Relaxed structures: amorphous Ti64Bi36 oxide

A learned potential made each cell by melting and quenching, and DFT then relaxed it at 0 K.

A cell of the glass, with its volume free (Bi12O62Ti22), relaxed in r2SCAN+rVV10:
96
Lattice="10.9334 0 0 0 10.9334 0 0 0 10.9334" pbc="T T T"
O 9.037 0.882 0.054
O 8.352 5.405 0.186
Bi 3.762 8.137 0.202
O 4.569 10.36 0.179
O 9.976 9.227 0.311
Bi 0.079 1.782 0.51
O 2.101 3.632 0.736
O 2.645 6.129 0.907
O 4.436 2.055 0.985
Bi 6.032 4.663 1.01
O 10.8 6.711 1.304
Ti 0.974 5.175 1.363
O 6.69 0.957 1.643
O 10.411 4.133 1.577
Ti 0.012 8.53 1.646
O 1.784 8.949 1.747
Ti 5.111 10.925 1.77
O 5.744 6.677 1.871
Ti 8.98 5.361 1.992
O 5.915 9.41 2.403
O 0.58 0.344 2.471
Bi 3.036 2.755 2.503
O 7.605 4.298 2.563
O 8.365 7.074 2.589
O 4.51 4.305 2.739
O 3.632 0.319 2.893
Ti 6.667 7.862 2.975
O 1.652 5.027 3.129
Bi 3.572 6.268 3.132
Ti 2.153 10.177 3.192
O 10.444 8.567 3.383
O 9.081 1.623 3.57
O 9.844 5.51 3.783
Bi 7.176 2.438 3.964
Ti 10.819 1.207 4.056
O 0.689 2.81 4.08
O 3.151 8.819 4.058
Ti 9.586 7.372 4.45
O 5.57 7.499 4.458
O 7.858 8.426 4.547
Ti 0.307 4.583 4.672
O 1.467 10.911 4.721
O 0.504 6.462 5.236
O 3.335 6.276 5.352
Ti 3.881 8.192 5.629
O 7.156 3.853 5.708
O 10.265 0.886 5.82
O 6.886 1.16 5.843
O 8.3 6.388 5.941
O 10.137 8.627 5.915
O 9.98 4.009 6.004
Ti 6.873 7.548 5.966
Bi 8.451 10.495 5.997
O 1.634 4.397 6.157
Bi 2.873 0.437 6.411
O 4.068 2.829 6.387
O 4.513 9.709 6.435
Ti 1.847 6.26 6.49
O 2.267 8.176 6.58
Ti 8.523 4.68 6.746
O 5.242 7.149 6.873
Ti 0.411 8.688 7.223
O 7.245 8.88 7.157
Bi 6.191 2.641 7.368
Ti 2.799 3.515 7.382
O 1.719 2.084 7.508
O 1.273 10.357 7.557
Bi 10.351 1.884 7.768
O 0.607 6.893 7.851
O 8.29 3.147 8.001
O 8.836 0.243 8.054
O 3.118 5.414 8.098
O 6.203 4.955 8.196
Ti 4.926 6.128 8.424
O 9.044 5.471 8.46
Bi 5.695 9.833 8.503
O 3.497 0.234 8.699
O 10.149 8.921 8.652
O 3.415 3.156 9.338
O 5.013 7.949 9.322
Ti 1.85 10.557 9.419
O 0.084 0.444 9.614
O 5.733 1.296 9.576
Bi 10.314 6.812 9.616
Ti 8.611 4.026 9.734
Ti 9.28 10.269 9.771
O 10.165 3.228 9.913
O 2.131 8.853 9.908
O 1.048 5.338 10.102
O 7.449 10.186 10.084
Ti 3.934 1.528 10.178
Ti 2.786 4.846 10.229
O 4.48 5.653 10.264
O 7.391 2.964 10.64
O 2.249 0.869 10.796
Ti 7.21 1.11 10.846

A cell of the glass, with its volume free (Bi12O62Ti22), relaxed in r2SCAN+rVV10:
96
Lattice="10.7516 0 0 0 10.7516 0 0 0 10.7516" pbc="T T T"
O 1.452 9.136 0.242
O 4.375 10.147 0.468
Ti 2.493 7.722 0.619
Bi 6.516 6.969 0.665
Ti 1.048 4.95 0.853
Bi 4.792 3.804 1.025
O 9.31 2.59 1.145
O 9.809 5.207 1.098
Ti 9.874 7.287 1.328
O 2.796 4.578 1.423
Bi 10.605 0.941 1.452
O 3.563 1.664 1.512
O 1.061 6.796 1.455
O 8.674 10.572 1.546
O 8.198 6.806 2.025
O 3.544 8.033 2.084
O 5.473 5.663 2.16
Ti 4.875 9.765 2.282
O 6.081 0.318 2.452
O 0.678 4.231 2.641
O 5.914 8.29 2.809
O 10.144 8.34 2.777
Bi 9.195 4.023 2.972
Ti 7.787 0.694 3.175
Ti 2.463 4.381 3.409
O 3.61 10.38 3.447
O 9.83 1.197 3.482
Ti 3.463 1.544 3.471
O 1.758 1.908 3.543
O 4 3.429 3.473
Ti 4.872 6.784 3.461
O 3.096 6.061 3.735
O 7.444 2.303 3.844
Bi 2.127 8.301 4.016
Bi 8.455 7.831 4.108
O 9.625 5.912 4.353
O 7.809 10.15 4.421
O 5.898 6.222 4.859
O 4.134 8.088 5.102
Bi 0.251 1.58 5.24
O 1.707 4.278 5.199
O 4.025 1.695 5.289
O 9.873 3.496 5.273
Ti 0.148 5.321 5.522
O 0.941 7.19 5.539
O 1.607 9.839 5.55
O 9.522 8.804 5.987
Bi 7.748 2.843 6.201
O 9.028 0.897 6.274
Ti 5.389 7.376 6.257
O 6.921 8.329 6.256
Ti 7.668 10.078 6.355
O 6.249 0.334 6.543
Bi 3.674 3.572 6.531
Ti 0.457 8.771 6.531
Bi 3.92 0.053 6.72
O 10.585 5.585 7.249
O 2.743 1.858 7.506
O 5.262 5.857 7.514
O 7.885 4.733 7.551
O 2.746 6.699 7.603
O 5.676 3.151 7.71
O 0.339 10.521 7.69
O 4.954 8.241 8.021
O 10.637 2.378 8.143
Ti 9.503 0.717 8.187
O 2.123 4.242 8.179
O 7.993 1.973 8.31
O 8.341 9.994 8.255
Ti 1.305 5.955 8.444
O 0.566 8.106 8.351
Ti 6.421 4.753 8.577
Bi 9.088 7.219 8.667
O 2.866 9.653 8.722
Ti 1.485 2.586 8.841
O 4.918 0.382 8.866
Ti 4.043 6.613 8.908
Ti 6.291 1.91 9.185
Ti 1.241 9.83 9.239
Ti 5.027 9.359 9.505
O 10.558 5.993 9.71
O 7.663 5.896 9.809
O 9.889 0.274 10.021
O 1.826 1.005 9.954
O 4.378 2.501 9.966
O 4.976 5.342 9.983
O 6.809 3.472 10.084
Bi 9.203 3.925 10.052
O 2.351 6.223 10.068
O 6.69 8.993 10.162
O 4.186 7.845 10.342
O 7.048 0.788 10.415
O 0.852 3.543 10.409
Ti 8.22 10.171 10.527
Ti 3.594 0.999 10.584
O 9.198 8.301 10.645

A cell of the glass, with its volume free (Bi12O64Ti23), relaxed in r2SCAN+rVV10:
99
Lattice="10.8458 0 0 0 10.8458 0 0 0 10.8458" pbc="T T T"
Bi 6.584 1.794 0.005
O 10.631 5.789 0.086
O 0.415 10.137 0.108
Ti 4.833 4.689 0.291
Ti 9.191 10.034 0.327
Ti 4.113 10.397 0.293
Bi 1.028 1.641 0.543
Ti 1.626 5.455 0.593
Ti 8.891 6.515 0.584
O 4.829 6.674 0.704
Ti 6.394 7.86 0.912
O 7.498 9.472 1.05
O 9.753 8.191 1.084
Ti 1.563 8.997 1.164
O 9.848 3.044 1.298
O 5.374 0.289 1.396
O 5.995 3.92 1.358
O 3.251 4.62 1.385
O 1.782 7.185 1.367
O 9.343 0.492 1.638
O 7.506 6.514 1.833
O 3.075 9.884 1.778
O 0.989 4.635 2.283
O 1.977 2.013 2.48
O 7.144 1.786 2.729
Ti 9.023 2.016 2.721
O 5.687 8.363 2.657
O 0.672 9.434 2.669
O 9.793 6.225 2.834
Ti 2.675 3.698 2.923
Ti 10.217 8.142 2.99
Bi 6.598 10.368 3.006
O 8.255 3.892 3.234
Ti 6.217 3.424 3.349
O 4.364 3.257 3.372
Ti 8.044 5.612 3.469
Bi 4.365 6.999 3.654
O 6.185 5.385 3.778
Bi 2.694 0.346 3.949
Ti 0.63 5.511 3.864
O 8.951 8.883 3.895
O 9.693 1.429 4.228
O 4.869 0.267 4.286
O 2.406 4.986 4.292
O 0.664 7.344 4.344
O 3.237 8.582 4.845
O 10.591 4.439 4.978
O 6.214 3.02 5.119
O 0.955 10.2 5.232
O 2.599 2.186 5.288
O 8.363 5.924 5.309
O 5.354 7.251 5.598
Bi 9.664 10.453 5.624
Ti 1.478 8.465 5.7
Bi 5.975 1.019 6.067
Bi 4.202 3.989 6.057
Ti 6.915 6.453 6.419
Ti 9.507 4.625 6.49
O 2.313 6.785 6.616
Ti 4.178 8.485 6.701
O 10.652 8.582 6.786
Bi 1.188 2.524 6.898
O 9.037 2.986 6.933
O 5.308 9.823 7.005
O 2.571 9.298 7.137
O 5.958 5.022 7.161
O 7.536 7.954 7.232
O 4.635 2.192 7.302
O 7.821 0.278 7.391
O 10.394 0.728 7.459
O 2.578 4.172 7.626
O 0.046 5.239 7.607
O 8.268 5.513 7.689
Ti 1.784 5.914 8.052
O 2.193 1.321 8.332
Ti 8.917 1.574 8.296
O 4.482 7.57 8.321
Bi 9.695 7.394 8.378
Bi 6.959 9.584 8.683
Bi 1.049 9.812 8.681
Ti 7.077 4.547 8.764
O 7.22 2.73 8.858
O 0.99 7.495 8.894
Ti 3.87 1.787 9.035
O 9.362 9.336 9.317
O 10.083 2.489 9.442
O 5.201 0.536 9.532
O 5.844 5.347 9.721
O 2.805 5.941 9.901
O 8.23 0.547 10.01
Ti 3.913 7.525 10.012
O 4.446 3.152 10.063
O 2.787 9.02 10.235
O 8.44 4.826 10.314
O 7.693 7.387 10.382
O 1.19 3.769 10.585
Ti 10.058 3.913 10.592
O 5.254 8.886 10.596
O 3.012 0.971 10.678

A cell of the glass, with its volume free (Bi12O64Ti23), relaxed in r2SCAN+rVV10:
99
Lattice="10.9471 0 0 0 10.9471 0 0 0 10.9471" pbc="T T T"
O 6.385 8.233 0.025
O 3.88 9.912 0.003
O 7.673 5.684 0.378
O 10.617 5.678 0.745
O 2.715 1.094 0.818
O 9.034 8.347 1.107
O 0.044 9.81 1.267
O 5.439 1.439 1.404
O 4.917 6.177 1.54
Bi 5.688 3.954 1.591
O 0.731 3.43 1.651
Bi 2.328 10.021 1.752
Bi 7.153 7.286 1.94
O 2.292 5.969 1.999
Bi 9.539 1.478 2.126
O 8.395 3.445 2.095
Ti 2.027 2.338 2.179
Ti 0.591 5.416 2.211
O 3.611 3.315 2.292
Ti 10.135 8.836 2.719
O 4.347 10.341 2.811
O 7.625 0.644 2.946
O 1.357 0.689 2.864
O 10.93 7.163 2.886
Ti 5.766 0.691 3.132
Ti 4.082 6.37 3.213
O 9.789 10.692 3.548
O 5.204 4.807 3.664
O 3.054 7.989 3.706
O 8.468 8.697 3.702
O 8.047 6.125 3.842
O 5.459 7.625 3.762
O 10.198 2.258 4.018
O 10.842 4.871 4.032
O 5.355 2.106 4.138
O 1.909 2.844 4.103
O 0.628 9.17 4.074
Ti 3.724 3.699 4.241
Bi 8.421 4.029 4.222
Ti 4.462 9.118 4.261
O 2.971 5.348 4.453
O 6.16 10.276 4.528
Ti 8.192 10.564 4.598
Bi 0.708 0.187 4.927
Bi 1.148 7.226 4.876
Ti 0.378 3.455 5.04
O 2.912 10.381 5.105
Ti 8.348 7.361 5.242
O 7.443 1.344 5.522
O 3.859 2.772 5.846
O 6.636 3.922 5.761
O 9.981 7.148 5.769
O 7.799 9.118 6
O 9.471 0.141 6.14
Ti 5.769 2.301 6.176
O 4.647 8.967 6.176
O 9.676 3.17 6.301
O 1.245 4.078 6.538
O 7.423 6.492 6.652
Ti 3.42 10.837 6.772
O 5.188 0.533 6.873
Ti 8.679 1.799 6.905
O 4.607 6.2 6.864
Ti 6.35 9.854 6.85
Ti 6.135 5.224 6.984
O 0.236 9.419 7.118
O 2.104 1.022 7.164
O 2.211 7.59 7.171
O 5.034 3.585 7.632
Ti 3.989 7.751 7.551
Bi 2.71 3.077 7.817
O 7.076 2.228 7.903
Ti 9.728 10.245 7.981
O 7.623 10.636 7.983
Bi 0.465 6.004 8.139
O 5.884 8.685 8.214
O 3.166 9.688 8.258
O 9.437 1.148 8.542
Ti 1.377 9.103 8.543
O 6.708 4.986 8.736
O 9.168 8.811 9.112
O 1.887 4.849 9.229
O 9.502 5.581 9.158
Ti 5.813 3.347 9.309
Bi 7.764 6.88 9.293
O 4.114 7.47 9.431
Ti 7.579 0.86 9.537
O 1.041 7.654 9.546
O 0.178 10.261 9.465
O 4.405 1.963 9.565
Ti 5.215 9.053 9.984
O 6.004 10.86 9.991
O 7.137 2.516 10.367
O 4.752 4.344 10.509
Bi 3.166 5.926 10.714
O 8.671 0.036 10.841
Ti 9.768 9.534 10.793
Ti 4.451 0.821 10.934
Bi 9.242 4.266 10.933
